Relaxed structures: P63/mmc Ru(0001) on I4122 CdAs2(110)

8 cells of Ru(0001) on 2 of CdAs2(110), with [1-100] along [001]; the film is strained by +4.8% and +0.5% in the plane and −1.1% along its normal. The learned potential PET-MAD placed the film on the substrate, for up to three pairs of terminations. DFT then relaxed up to 6 Å on each side of the interface, with the rest of the substrate held and the rest of the film rigid, and the same atoms of each slab alone.

The interface (As32Cd16Ru48), relaxed in r2SCAN+rVV10:
96
Lattice="4.7008 0 0 0 11.3092 0 0 0 48" pbc="T T F"
Cd 0.021 11.258 7.303
As 0.635 4.64 8.641
As 4.064 6.673 8.638
As 1.862 1.122 8.77
As 2.836 10.188 8.784
Cd 3.63 2.998 9.817
Cd 1.07 8.304 9.824
As 0.577 1.075 10.846
As 1.734 4.602 10.811
As 2.966 6.702 10.811
As 4.131 10.235 10.856
Cd 2.35 0 12.59
Cd 0 5.655 12.59
As 4.113 1.071 14.346
As 2.938 4.583 14.346
As 1.763 6.726 14.346
As 0.588 10.238 14.346
Cd 1.175 2.827 15.417
Cd 3.526 8.482 15.417
As 2.938 1.071 16.489
As 4.113 4.583 16.489
As 0.588 6.726 16.489
As 1.763 10.238 16.489
Cd 0 0 18.245
Cd 2.35 5.655 18.245
As 1.763 1.071 20.001
As 0.588 4.583 20.001
As 4.113 6.726 20.001
As 2.938 10.238 20.001
Cd 3.526 2.827 21.072
Cd 1.175 8.482 21.072
As 0.588 1.071 22.143
As 1.763 4.583 22.143
As 2.938 6.726 22.143
As 4.113 10.238 22.143
Cd 0.052 5.793 23.852
Cd 2.24 11.072 23.936
As 3.043 4.186 25.346
Cd 0.859 2.814 25.745
As 1.944 6.43 25.658
Cd 3.847 8.249 25.735
As 4.103 0.657 25.889
As 0.924 10.113 26.045
Cd 2.639 5.034 27.902
As 3.214 0.762 28.35
As 0.24 6.742 28.44
As 3.088 9.215 28.426
As 0.332 3.426 28.486
Ru 4.045 2.109 30.238
Ru 4.098 5.083 30.215
Ru 1.734 0.814 30.333
Ru 1.74 6.482 30.343
Ru 4.05 7.959 30.342
Ru 3.999 10.677 30.275
Ru 1.789 3.646 30.368
Ru 1.732 9.267 30.403
Ru 0.128 0.807 32.36
Ru 2.494 2.221 32.366
Ru 0.14 3.643 32.373
Ru 2.537 5.07 32.371
Ru 0.151 6.447 32.389
Ru 2.475 7.86 32.405
Ru 0.112 9.305 32.414
Ru 2.469 10.719 32.377
Ru 4.076 2.222 34.447
Ru 1.714 0.814 34.468
Ru 1.73 3.645 34.477
Ru 4.074 5.049 34.46
Ru 1.725 6.451 34.49
Ru 4.078 7.867 34.462
Ru 1.722 9.303 34.474
Ru 4.064 10.728 34.462
Ru 0.123 0.813 36.569
Ru 2.473 2.227 36.569
Ru 0.123 3.64 36.569
Ru 2.473 5.054 36.569
Ru 0.123 6.468 36.569
Ru 2.473 7.881 36.569
Ru 0.123 9.295 36.569
Ru 2.473 10.709 36.569
Ru 1.705 0.814 38.695
Ru 4.056 2.227 38.695
Ru 1.705 3.641 38.695
Ru 4.056 5.055 38.695
Ru 1.705 6.468 38.695
Ru 4.056 7.882 38.695
Ru 1.705 9.296 38.695
Ru 4.056 10.709 38.695
Ru 0.115 0.814 40.718
Ru 2.465 2.228 40.718
Ru 0.115 3.642 40.718
Ru 2.465 5.055 40.718
Ru 0.115 6.469 40.718
Ru 2.465 7.883 40.718
Ru 0.115 9.296 40.718
Ru 2.465 10.71 40.718

The strained slab of P63/mmc Ru(0001) alone (Ru48), relaxed in r2SCAN+rVV10:
48
Lattice="4.7008 0 0 0 11.3092 0 0 0 24" pbc="T T F"
Ru 1.713 0.821 6.843
Ru 4.064 2.235 6.843
Ru 1.713 3.649 6.843
Ru 4.064 5.062 6.843
Ru 1.713 6.476 6.843
Ru 4.064 7.89 6.843
Ru 1.713 9.303 6.843
Ru 4.064 10.717 6.843
Ru 0.122 0.821 8.843
Ru 2.472 2.235 8.843
Ru 0.122 3.649 8.843
Ru 2.472 5.062 8.843
Ru 0.122 6.476 8.843
Ru 2.472 7.89 8.843
Ru 0.122 9.303 8.843
Ru 2.472 10.717 8.843
Ru 1.713 0.821 10.946
Ru 4.063 2.235 10.946
Ru 1.713 3.649 10.946
Ru 4.063 5.062 10.946
Ru 1.713 6.476 10.946
Ru 4.063 7.89 10.946
Ru 1.713 9.303 10.946
Ru 4.063 10.717 10.946
Ru 0.124 0.821 13.043
Ru 2.475 2.235 13.043
Ru 0.124 3.649 13.043
Ru 2.475 5.062 13.043
Ru 0.124 6.476 13.043
Ru 2.475 7.89 13.043
Ru 0.124 9.303 13.043
Ru 2.475 10.717 13.043
Ru 1.707 0.822 15.168
Ru 4.057 2.236 15.168
Ru 1.707 3.649 15.168
Ru 4.057 5.063 15.168
Ru 1.707 6.477 15.168
Ru 4.057 7.89 15.168
Ru 1.707 9.304 15.168
Ru 4.057 10.718 15.168
Ru 0.117 0.823 17.191
Ru 2.467 2.236 17.191
Ru 0.117 3.65 17.191
Ru 2.467 5.064 17.191
Ru 0.117 6.477 17.191
Ru 2.467 7.891 17.191
Ru 0.117 9.305 17.191
Ru 2.467 10.718 17.191
